Relaxed structures: Ia-3 Sc2O3(100) on Fm-3m SnTe(100)

1 cell of Sc2O3(100) on 5 of SnTe(100), with [010] along [01-3]; the film is strained by +1.8% and +1.8% in the plane and −1.6% along its normal. The learned potential PET-MAD placed the film on the substrate, for up to three pairs of terminations. DFT then relaxed up to 6 Å on each side of the interface, with the rest of the substrate held and the rest of the film rigid, and the same atoms of each slab alone.

The interface (96 O, 64 Sc, 35 Sn and 35 Te atoms), relaxed in r2SCAN+rVV10:
230
Lattice="4.4811 8.9622 0 -8.9622 4.4811 0 0 0 56" pbc="T T F"
Te -2.251 2.232 7.357
Te -6.732 6.713 7.357
Te -2.25 6.714 7.357
Te 2.231 6.714 7.357
Te -2.251 11.195 7.357
Sn 0 0.02 7.461
Sn -4.481 4.501 7.461
Sn 0 4.501 7.461
Sn -4.481 8.982 7.461
Sn 0 8.982 7.461
Sn -2.249 2.244 10.379
Te -4.497 4.472 10.445
Te -0.016 4.472 10.445
Sn -6.73 6.725 10.379
Sn -2.249 6.725 10.379
Sn 2.232 6.725 10.379
Te -4.497 8.953 10.445
Te -0.016 8.953 10.445
Te 4.465 8.953 10.445
Sn -2.249 11.206 10.379
Sn 0 0 13.678
Te -2.24 2.24 13.678
Sn -4.481 4.481 13.678
Sn 0 4.481 13.678
Te -6.722 6.722 13.678
Te -2.24 6.722 13.678
Te 2.24 6.722 13.678
Sn -4.481 8.962 13.678
Sn 0 8.962 13.678
Te -2.24 11.203 13.678
Te 0 0 16.847
Sn -2.24 2.24 16.847
Te -4.481 4.481 16.847
Te 0 4.481 16.847
Sn -6.722 6.722 16.847
Sn -2.24 6.722 16.847
Sn 2.24 6.722 16.847
Te -4.481 8.962 16.847
Te 0 8.962 16.847
Sn -2.24 11.203 16.847
Sn 0 0 20.016
Te -2.24 2.24 20.016
Sn -4.481 4.481 20.016
Sn 0 4.481 20.016
Te -6.722 6.722 20.016
Te -2.24 6.722 20.016
Te 2.24 6.722 20.016
Sn -4.481 8.962 20.016
Sn 0 8.962 20.016
Te -2.24 11.203 20.016
Sn -2.242 11.248 23.05
Te -0.011 0.011 23.146
Sn -2.252 2.383 23.179
Te -4.495 4.494 23.158
Te 0.005 4.486 23.204
Sn -6.668 6.809 23.189
Te -4.461 8.957 23.186
Sn 2.277 6.599 23.267
Sn -2.242 6.684 23.268
Te 0.004 8.961 23.278
Sn 0.047 0.261 26.021
Sn -0.158 9.275 26.136
Te -2.383 11.235 26.134
Te -2.25 2.304 26.304
Te -6.754 6.723 26.308
Te -2.211 6.724 26.451
Te 2.141 6.831 26.59
Sn -4.557 4.478 26.845
Sn -0.067 4.877 27.503
Sn -5.083 9.471 28.166
Sc 2.098 9.273 28.566
O -4.902 3.874 28.834
Sc -1.023 7.828 28.901
Sc -1.992 11.546 28.902
Sc -7.692 5.779 28.97
O -0.47 5.859 29.406
O 3.85 9.245 29.424
O -5.89 6.44 29.538
O -1.326 9.815 29.519
O -3.88 10.704 29.539
O 2.391 5.087 29.638
O -2.78 1.844 29.695
O 0.817 8.232 29.805
O 0.572 2.706 30.094
O -7.151 4.105 30.093
O -2.523 7.447 30.107
Sc -5.326 4.865 30.695
Sc 1.22 6.328 30.739
Sc -6.56 7.845 30.83
Sc -4.411 12.301 30.85
Sc -1.126 1.951 30.901
Sc -1.923 5.687 30.916
Sc -3.019 9.258 30.905
Sc 0.233 10.088 30.92
O -5.019 2.913 31.704
O 2.747 7.307 31.741
O -1.412 3.829 31.763
O -4.688 8.388 31.766
O -3.688 5.321 31.999
O -0.113 0.539 32.126
O -0.531 6.436 32.103
O -1.312 9.258 32.147
O 1.659 4.841 32.234
O -6.313 6.153 32.15
O -3.6 10.855 32.233
O -2.704 1.447 32.327
Sc -3.22 3.394 32.887
Sc -5.453 10.066 32.914
Sc -4.65 6.874 33.221
Sc -0.135 4.629 33.271
Sc 2.72 8.799 33.283
Sc -1.764 11.055 33.25
Sc -7.674 5.588 33.587
Sc -0.955 7.849 33.622
O 0.773 3.065 34.28
O -7.189 3.636 34.279
O -2.835 7.061 34.28
O 0.9 8.602 34.28
O -4.557 2.798 34.398
O -1.857 3.903 34.398
O 3.142 6.999 34.399
O -5.077 8.663 34.399
O -0.515 0.668 34.769
O -5.9 6.033 34.77
O -0.25 6.135 34.769
O -1.685 9.528 34.768
Sc -0.809 2.546 35.67
Sc -5.605 4.156 35.67
Sc -2.087 5.592 35.67
Sc 1.431 7.027 35.669
Sc -6.568 7.833 35.669
Sc -3.364 8.637 35.669
Sc 0.153 10.072 35.669
Sc -4.328 12.314 35.669
O -2.49 1.655 36.57
O -3.925 5.047 36.572
O 1.725 5.149 36.57
O -3.66 10.514 36.569
O 0.902 2.519 36.94
O -7.317 4.182 36.941
O -2.317 7.28 36.941
O 0.382 8.384 36.941
O -5.076 2.578 37.059
O -1.341 4.121 37.06
O 3.013 7.546 37.06
O -4.948 8.118 37.06
Sc -3.208 3.351 37.74
Sc -5.448 10.073 37.74
Sc 0.474 4.312 38.091
Sc -4.007 6.552 38.091
Sc 2.073 9.113 38.091
Sc -2.408 11.352 38.09
Sc -7.688 5.592 38.441
Sc -0.966 7.833 38.441
O -0.595 0.339 39.122
O -0.468 5.877 39.121
O -5.822 6.362 39.123
O -1.467 9.787 39.122
O -2.837 1.942 39.242
O -3.579 4.759 39.242
O 2.164 5.039 39.241
O -4.098 10.624 39.24
O 0.555 2.806 39.611
O -6.972 3.895 39.612
O -2.756 7.39 39.611
O 0.821 8.274 39.612
Sc -1.123 1.916 40.511
Sc -5.291 4.786 40.512
Sc -2.087 5.593 40.512
Sc 1.116 6.396 40.513
Sc -6.568 7.832 40.512
Sc -3.05 9.268 40.513
Sc 0.153 10.074 40.512
Sc -4.327 12.313 40.512
O -4.997 2.909 41.413
O -1.42 3.793 41.412
O 2.796 7.287 41.414
O -4.731 8.376 41.413
O -0.076 0.558 41.783
O -6.339 6.143 41.784
O -0.595 6.422 41.783
O -1.338 9.241 41.782
O -2.707 1.396 41.903
O 1.646 4.819 41.902
O -3.709 5.306 41.902
O -3.581 10.843 41.902
Sc -3.195 3.349 42.56
Sc -5.47 10.062 42.584
Sc -0.159 4.637 42.938
Sc -4.653 6.877 42.919
Sc 2.661 8.79 42.919
Sc -1.762 11.001 42.922
Sc -7.73 5.591 43.29
Sc -0.887 7.867 43.266
O -2.794 7.102 43.868
O -4.561 2.778 43.994
O 0.764 3.042 43.966
O 3.115 6.992 44.042
O 0.91 8.643 43.962
O -7.223 3.634 44.105
O -1.85 3.937 44.059
O -5.122 8.611 44.14
O -0.566 0.655 44.442
O -0.203 6.146 44.431
O -1.696 9.548 44.406
O -5.955 6.019 44.47
Sc -5.487 4.042 45.175
Sc -0.964 2.493 45.329
Sc -2.03 5.698 45.261
Sc -6.608 7.722 45.344
Sc -3.26 8.645 45.268
Sc -4.504 12.218 45.252
Sc 1.316 7.219 45.53
Sc 0.121 10.046 45.578
O -3.905 5.05 46.014
O -3.843 10.417 46.085
O -2.602 1.931 46.25
O 1.662 5.21 46.46
O 0.23 8.375 46.534
O 0.755 2.57 46.629
O -2.521 7.268 46.557
O -5.157 2.762 46.655
O -1.355 4.309 46.746
O 3.106 7.48 46.728
O -5.263 8.007 47.032
Sc -5.401 10.111 47.148
Sc -3.415 3.524 47.315
Sc 0.36 4.186 47.492
Sc -3.992 6.433 47.506
O -3.627 4.946 48.67

The strained slab of Ia-3 Sc2O3(100) alone (96 O and 64 Sc atoms), relaxed in r2SCAN+rVV10:
160
Lattice="4.4811 8.9622 0 -8.9622 4.4811 0 0 0 34.56" pbc="T T F"
O -7.26 4.004 6.696
Sc 2.178 9.241 7.881
Sc -2.434 11.465 7.85
Sc -7.479 5.421 8.053
Sc -1.021 7.805 8.22
O -1.163 9.908 8.354
O -0.554 5.961 8.642
O 3.896 9.112 8.622
O -2.692 1.894 8.741
O -5.725 6.19 8.707
O 2.315 5.068 8.837
O -3.898 10.647 8.825
O 0.877 8.236 8.935
O 0.673 2.528 9.12
O -6.991 3.9 9.346
O -2.566 7.497 9.294
Sc -6.533 7.871 9.787
Sc 1.231 6.229 9.851
Sc -0.972 1.971 10.031
Sc 0.195 10.173 10.033
Sc -1.913 5.696 10.109
Sc -3.148 9.273 10.102
Sc -4.376 12.22 10.107
Sc -5.412 4.906 10.19
O -4.945 2.926 10.899
O -1.373 3.812 10.923
O 2.755 7.291 10.94
O -4.721 8.369 10.959
O -1.286 9.294 11.238
O -0.079 0.537 11.31
O -3.674 5.317 11.268
O -0.57 6.438 11.328
O -2.699 1.422 11.409
O 1.637 4.785 11.402
O -6.339 6.171 11.373
O -3.614 10.814 11.505
Sc -3.167 3.361 12.075
Sc -5.52 10.046 12.1
Sc -0.12 4.64 12.447
Sc -4.65 6.911 12.443
Sc 2.71 8.794 12.432
Sc -1.757 11.04 12.451
Sc -7.699 5.604 12.809
Sc -0.943 7.85 12.787
O 0.775 3.075 13.469
O -7.187 3.645 13.468
O -2.833 7.07 13.469
O 0.902 8.611 13.469
O -4.555 2.808 13.587
O -1.855 3.912 13.587
O 3.144 7.008 13.588
O -5.075 8.672 13.588
O -0.513 0.677 13.958
O -5.898 6.043 13.958
O -0.248 6.144 13.958
O -1.683 9.537 13.957
Sc -0.808 2.555 14.859
Sc -5.603 4.165 14.859
Sc -2.085 5.601 14.859
Sc 1.433 7.036 14.858
Sc -6.566 7.843 14.858
Sc -3.362 8.647 14.858
Sc 0.155 10.082 14.858
Sc -4.326 12.324 14.858
O -2.489 1.664 15.759
O -3.924 5.056 15.761
O 1.727 5.159 15.759
O -3.658 10.523 15.758
O 0.904 2.528 16.129
O -7.315 4.191 16.13
O -2.315 7.289 16.13
O 0.384 8.393 16.13
O -5.074 2.587 16.248
O -1.339 4.13 16.249
O 3.015 7.556 16.249
O -4.946 8.127 16.25
Sc -3.206 3.36 16.93
Sc -5.446 10.083 16.929
Sc 0.476 4.321 17.28
Sc -4.005 6.561 17.28
Sc 2.075 9.122 17.28
Sc -2.406 11.362 17.279
Sc -7.686 5.601 17.63
Sc -0.964 7.842 17.63
O -0.593 0.348 18.311
O -0.466 5.886 18.31
O -5.82 6.371 18.311
O -1.465 9.796 18.311
O -2.835 1.951 18.43
O -3.577 4.768 18.431
O 2.166 5.048 18.43
O -4.096 10.634 18.429
O 0.557 2.815 18.8
O -6.97 3.904 18.801
O -2.754 7.399 18.8
O 0.823 8.283 18.801
Sc -1.121 1.925 19.701
Sc -5.289 4.795 19.701
Sc -2.086 5.602 19.701
Sc 1.118 6.406 19.702
Sc -6.566 7.841 19.701
Sc -3.048 9.277 19.702
Sc 0.155 10.083 19.701
Sc -4.325 12.322 19.701
O -4.995 2.918 20.602
O -1.418 3.802 20.601
O 2.798 7.297 20.603
O -4.729 8.386 20.602
O -0.074 0.567 20.972
O -6.338 6.153 20.973
O -0.594 6.432 20.972
O -1.336 9.25 20.971
O -2.705 1.405 21.092
O 1.648 4.828 21.091
O -3.707 5.315 21.091
O -3.579 10.852 21.091
Sc -3.193 3.358 21.749
Sc -5.468 10.072 21.773
Sc -0.157 4.646 22.127
Sc -4.651 6.886 22.108
Sc 2.663 8.799 22.108
Sc -1.76 11.01 22.111
Sc -7.728 5.6 22.479
Sc -0.885 7.876 22.455
O -2.792 7.111 23.057
O -4.559 2.787 23.183
O 0.766 3.051 23.155
O -1.848 3.946 23.248
O 3.116 7.001 23.231
O 0.911 8.652 23.151
O -7.221 3.643 23.293
O -5.12 8.62 23.329
O -0.564 0.664 23.631
O -0.201 6.155 23.62
O -1.694 9.557 23.595
O -5.953 6.028 23.659
Sc -5.485 4.051 24.364
Sc -4.502 12.227 24.441
Sc -0.962 2.502 24.518
Sc -2.029 5.707 24.45
Sc -6.606 7.731 24.533
Sc -3.258 8.654 24.457
Sc 1.318 7.228 24.719
Sc 0.123 10.055 24.767
O -3.903 5.059 25.203
O -3.841 10.426 25.274
O -2.6 1.94 25.439
O 1.664 5.22 25.649
O -2.519 7.278 25.746
O 0.232 8.384 25.723
O 0.757 2.579 25.818
O -5.156 2.771 25.844
O -1.353 4.319 25.935
O 3.108 7.49 25.917
O -5.261 8.016 26.221
Sc -5.399 10.12 26.337
Sc -3.413 3.533 26.504
Sc 0.362 4.195 26.681
Sc -3.99 6.442 26.695
O -3.625 4.955 27.859

The interface (96 O, 64 Sc, 35 Sn and 35 Te atoms), relaxed in r2SCAN+rVV10:
230
Lattice="4.4811 8.9622 0 -8.9622 4.4811 0 0 0 56" pbc="T T F"
Te -2.251 2.232 6.907
Te -6.732 6.713 6.907
Te -2.25 6.714 6.907
Te 2.231 6.714 6.907
Te -2.251 11.195 6.907
Sn 0 0.02 7.011
Sn -4.481 4.501 7.011
Sn 0 4.501 7.011
Sn -4.481 8.982 7.011
Sn 0 8.982 7.011
Sn -2.249 2.244 9.929
Sn -6.73 6.725 9.929
Sn -2.249 6.725 9.929
Sn 2.232 6.725 9.929
Sn -2.249 11.206 9.929
Te -4.497 4.472 9.994
Te -0.016 4.472 9.994
Te -4.497 8.953 9.994
Te -0.016 8.953 9.994
Te 4.465 8.953 9.994
Sn 0 0 13.228
Te -2.24 2.24 13.228
Sn -4.481 4.481 13.228
Sn 0 4.481 13.228
Te -6.722 6.722 13.228
Te -2.24 6.722 13.228
Te 2.24 6.722 13.228
Sn -4.481 8.962 13.228
Sn 0 8.962 13.228
Te -2.24 11.203 13.228
Te 0 0 16.397
Sn -2.24 2.24 16.397
Te -4.481 4.481 16.397
Te 0 4.481 16.397
Sn -6.722 6.722 16.397
Sn -2.24 6.722 16.397
Sn 2.24 6.722 16.397
Te -4.481 8.962 16.397
Te 0 8.962 16.397
Sn -2.24 11.203 16.397
Sn 0 0 19.565
Te -2.24 2.24 19.565
Sn -4.481 4.481 19.565
Sn 0 4.481 19.565
Te -6.722 6.722 19.565
Te -2.24 6.722 19.565
Te 2.24 6.722 19.565
Sn -4.481 8.962 19.565
Sn 0 8.962 19.565
Te -2.24 11.203 19.565
Te -4.479 4.487 22.6
Te 0.005 4.485 22.585
Sn 2.205 6.67 22.742
Sn -2.184 11.251 22.668
Sn -2.231 2.26 22.811
Sn -2.216 6.696 22.805
Te -4.483 8.983 22.848
Sn -6.707 6.717 22.888
Te 0.004 8.967 22.851
Te -4.462 13.426 22.86
Te -2.219 2.19 25.812
Te -2.257 6.795 25.815
Sn -4.473 8.865 25.845
Sn -4.288 4.515 25.934
Sn -0.042 4.454 25.889
Sn -8.902 4.556 25.866
Sn 0.057 8.952 25.896
Te -6.721 6.742 26.115
Te 2.211 6.747 26.201
Te -2.334 11.225 26.534
O -3.735 4.243 27.916
O -0.417 4.8 27.891
Sc 0.972 5.819 28.948
Sc -5.035 3.149 28.985
Sc -2.051 4.502 29.11
Sc -4.207 11.204 29.224
O 2.836 5.773 29.761
O 0.637 7.472 29.924
O -2.36 12.161 29.868
O -1.489 2.653 29.951
O -2.568 6.342 29.961
O -0.185 10.457 29.95
O 4.06 8.173 30.375
O -3.597 9.771 30.409
O -3.809 3.968 30.481
O -0.237 5.016 30.459
Sc -3.093 2.162 31.132
Sc -0.94 6.823 31.124
Sc 2.256 7.574 31.17
Sc -1.799 10.381 31.209
Sc -0.155 3.214 31.317
Sc -7.699 4.318 31.338
Sc -3.894 5.777 31.331
Sc -5.318 9.152 31.302
O 1.782 3.948 32.095
O -5.827 5.049 32.109
O -1.589 8.554 32.141
O 2.048 9.386 32.135
O 0.568 1.512 32.425
O -4.611 7.49 32.416
O -5.62 10.692 32.511
O -2.901 11.741 32.539
O -1.712 3.08 32.574
O -2.325 5.912 32.575
O 0.727 7.047 32.62
O -0.277 10.899 32.642
Sc -6.5 6.741 33.202
Sc 0.227 8.97 33.294
Sc -1.238 1.284 33.631
Sc -5.673 3.527 33.635
Sc 1.638 5.467 33.624
Sc -2.796 7.711 33.629
Sc -2.017 4.498 34.047
Sc -4.26 11.215 34.028
O -3.881 3.723 34.665
O -0.153 5.27 34.666
O 4.201 8.693 34.666
O -3.754 9.261 34.666
O -6.13 5.326 34.785
O -6.866 8.149 34.784
O -1.126 8.429 34.785
O 1.573 9.525 34.785
O -1.297 2.801 35.155
O -2.736 6.193 35.156
O 2.917 6.293 35.155
O -2.47 11.662 35.154
Sc -3.136 2.257 36.055
Sc 0.382 3.692 36.056
Sc -7.619 4.497 36.055
Sc -4.415 5.303 36.056
Sc -0.896 6.739 36.056
Sc 2.622 8.173 36.055
Sc -5.378 8.979 36.056
Sc -2.175 9.785 36.055
O 0.677 1.813 36.956
O -4.71 7.181 36.957
O 0.943 7.282 36.956
O -0.496 10.674 36.955
O -3.367 3.949 37.327
O -0.667 5.045 37.326
O -3.889 9.807 37.327
O -4.625 12.629 37.328
O 1.96 4.212 37.446
O -5.995 4.78 37.445
O -1.64 8.206 37.447
O 2.088 9.75 37.446
Sc -6.498 6.737 38.127
Sc 0.224 8.979 38.126
Sc -0.576 0.976 38.477
Sc -5.057 3.216 38.476
Sc 1.024 5.778 38.477
Sc -3.457 8.019 38.477
Sc -2.017 4.498 38.827
Sc -4.257 11.22 38.828
O -1.513 2.54 39.508
O 2.841 5.964 39.507
O -2.521 6.453 39.509
O -2.393 11.992 39.508
O -7.848 6.189 39.628
O -5.149 7.285 39.628
O 0.592 7.567 39.627
O -0.145 10.389 39.626
O -3.804 4.053 39.998
O -0.229 4.94 39.997
O 3.985 8.434 39.998
O -3.538 9.522 39.998
Sc -3.137 2.257 40.898
Sc 0.066 3.063 40.898
Sc -7.617 4.498 40.898
Sc -4.1 5.932 40.898
Sc -0.897 6.738 40.898
Sc 2.306 7.543 40.899
Sc -5.377 8.979 40.898
Sc -1.859 10.414 40.899
O 1.745 3.952 41.798
O -5.778 5.041 41.799
O -1.563 8.534 41.799
O 2.011 9.421 41.8
O -1.649 3.086 42.169
O -2.385 5.908 42.17
O -5.608 10.67 42.169
O -2.908 11.767 42.169
O 0.6 1.484 42.289
O 0.726 7.02 42.288
O -4.633 7.51 42.288
O -0.28 10.934 42.288
Sc -6.499 6.739 42.908
Sc 0.223 8.978 42.944
Sc -1.186 1.289 43.319
Sc -5.72 3.522 43.315
Sc 1.686 5.473 43.314
Sc -2.847 7.705 43.318
Sc -4.258 11.218 43.639
Sc -2.018 4.497 43.745
O 4.199 8.652 44.294
O -3.753 9.301 44.296
O -6.204 5.303 44.367
O -6.794 8.172 44.367
O -3.905 3.736 44.534
O -0.13 5.257 44.534
O -1.158 8.428 44.455
O 1.602 9.527 44.455
O 2.895 6.322 44.805
O -2.45 11.632 44.805
O -1.342 2.823 44.862
O -2.693 6.172 44.863
Sc -3.169 2.116 45.643
Sc 0.617 3.548 45.624
Sc -4.655 5.445 45.625
Sc -0.866 6.877 45.644
Sc 2.732 8.126 45.73
Sc -2.288 9.829 45.729
Sc -7.544 4.4 45.838
Sc -5.456 9.072 45.836
O 0.682 1.737 46.418
O -4.723 7.254 46.421
O 0.896 7.536 46.461
O -0.45 10.417 46.464
O 1.897 4.122 47.003
O -5.935 4.871 47.001
O -3.843 9.707 46.997
O -4.676 12.725 46.998
O -1.594 7.96 47.315
O 2.044 9.996 47.311
Sc 0.223 8.977 47.546
Sc -0.418 1.025 47.933
Sc -3.621 7.965 47.932
Sc -6.501 6.741 48.018
O -8.074 6.19 49.089
O -4.928 7.286 49.091

The strained slab of Ia-3 Sc2O3(100) alone (96 O and 64 Sc atoms), relaxed in r2SCAN+rVV10:
160
Lattice="4.4811 8.9622 0 -8.9622 4.4811 0 0 0 34.56" pbc="T T F"
O -3.569 3.935 6.66
O -0.452 5.069 6.66
Sc -2.011 4.503 7.73
Sc -4.886 3.253 7.807
Sc 0.865 5.75 7.808
Sc -4.251 11.223 8.189
O -6.081 10.216 8.466
O -2.42 12.229 8.468
O -1.443 2.631 8.752
O -2.578 6.373 8.752
O 0.636 7.479 8.759
O -0.175 10.486 8.759
O -3.8 3.985 9.333
O -0.223 5.019 9.334
O 4.043 8.172 9.293
O -3.583 9.794 9.294
Sc -3.058 2.171 9.917
Sc -0.964 6.833 9.917
Sc 2.203 7.587 10.02
Sc -1.743 10.381 10.02
Sc -0.166 3.208 10.127
Sc -7.647 4.352 10.108
Sc -3.856 5.796 10.127
Sc -5.337 9.132 10.108
O 1.796 3.938 10.896
O -5.818 5.066 10.896
O -1.577 8.57 10.949
O 2.036 9.396 10.949
O 0.58 1.503 11.226
O -4.602 7.501 11.226
O -5.628 10.676 11.31
O -2.875 11.772 11.31
O -1.715 3.075 11.385
O -2.306 5.93 11.385
O 0.732 7.059 11.459
O -0.273 10.908 11.459
Sc -6.492 6.743 12.008
Sc 0.23 8.983 12.11
Sc -1.232 1.284 12.434
Sc -5.663 3.537 12.434
Sc 1.642 5.467 12.433
Sc -2.789 7.72 12.434
Sc -2.01 4.503 12.848
Sc -4.251 11.224 12.812
O -3.874 3.729 13.468
O -0.146 5.276 13.469
O 4.207 8.699 13.47
O -3.747 9.267 13.469
O -6.124 5.332 13.588
O -6.86 8.155 13.587
O -1.12 8.435 13.589
O 1.579 9.531 13.589
O -1.291 2.807 13.959
O -2.73 6.199 13.959
O 2.923 6.299 13.959
O -2.464 11.667 13.958
Sc -3.13 2.263 14.859
Sc 0.388 3.698 14.86
Sc -7.612 4.503 14.859
Sc -4.409 5.308 14.86
Sc -0.889 6.744 14.859
Sc 2.628 8.179 14.859
Sc -5.371 8.984 14.859
Sc -2.168 9.79 14.859
O 0.683 1.818 15.76
O -4.704 7.187 15.761
O 0.95 7.287 15.76
O -0.489 10.679 15.759
O -3.361 3.954 16.13
O -0.661 5.051 16.13
O -3.883 9.813 16.13
O -4.619 12.635 16.131
O 1.967 4.218 16.249
O -5.989 4.785 16.249
O 2.095 9.756 16.249
O -1.634 8.211 16.25
Sc -6.491 6.743 16.93
Sc 0.231 8.984 16.93
Sc -0.569 0.982 17.281
Sc -5.051 3.221 17.28
Sc 1.03 5.784 17.28
Sc -3.451 8.024 17.28
Sc -2.011 4.503 17.631
Sc -4.251 11.226 17.631
O -1.507 2.546 18.312
O 2.847 5.97 18.311
O -2.514 6.458 18.312
O -2.387 11.997 18.312
O -7.842 6.194 18.431
O -5.142 7.291 18.431
O 0.598 7.573 18.431
O -0.138 10.395 18.43
O -3.798 4.058 18.802
O -0.223 4.946 18.8
O 3.991 8.439 18.802
O -3.532 9.528 18.801
Sc -3.131 2.263 19.702
Sc 0.072 3.069 19.701
Sc -7.611 4.504 19.702
Sc -4.093 5.938 19.701
Sc -0.891 6.743 19.702
Sc 2.313 7.549 19.702
Sc -5.37 8.984 19.702
Sc -1.853 10.419 19.702
O 1.751 3.958 20.601
O -5.772 5.047 20.603
O -1.557 8.54 20.603
O 2.018 9.427 20.604
O -1.642 3.092 20.973
O -2.378 5.913 20.974
O -5.602 10.676 20.973
O -2.901 11.773 20.972
O 0.607 1.49 21.093
O 0.733 7.026 21.091
O -4.627 7.515 21.092
O -0.274 10.94 21.092
Sc -6.493 6.744 21.712
Sc 0.23 8.984 21.748
Sc -1.18 1.294 22.122
Sc -5.714 3.528 22.119
Sc 1.692 5.479 22.118
Sc -2.841 7.711 22.122
Sc -4.252 11.224 22.442
Sc -2.012 4.503 22.549
O 4.205 8.658 23.098
O -3.747 9.307 23.1
O -6.198 5.309 23.171
O -6.788 8.177 23.171
O -3.899 3.742 23.338
O -0.124 5.263 23.337
O -1.151 8.434 23.258
O 1.608 9.532 23.258
O 2.902 6.328 23.608
O -2.444 11.638 23.609
O -1.336 2.829 23.665
O -2.686 6.177 23.666
Sc -3.163 2.121 24.447
Sc 0.623 3.553 24.427
Sc -4.649 5.451 24.428
Sc -0.859 6.883 24.448
Sc 2.739 8.131 24.533
Sc -2.282 9.835 24.533
Sc -7.537 4.405 24.642
Sc -5.449 9.078 24.639
O 0.688 1.743 25.222
O -4.717 7.26 25.224
O 0.903 7.542 25.265
O -0.444 10.423 25.267
O 1.904 4.127 25.807
O -5.929 4.876 25.805
O -3.836 9.713 25.8
O -4.669 12.731 25.802
O -1.588 7.965 26.118
O 2.05 10.002 26.114
Sc 0.229 8.983 26.35
Sc -0.411 1.031 26.737
Sc -3.614 7.971 26.735
Sc -6.494 6.747 26.822
O -8.067 6.196 27.892
O -4.921 7.292 27.895
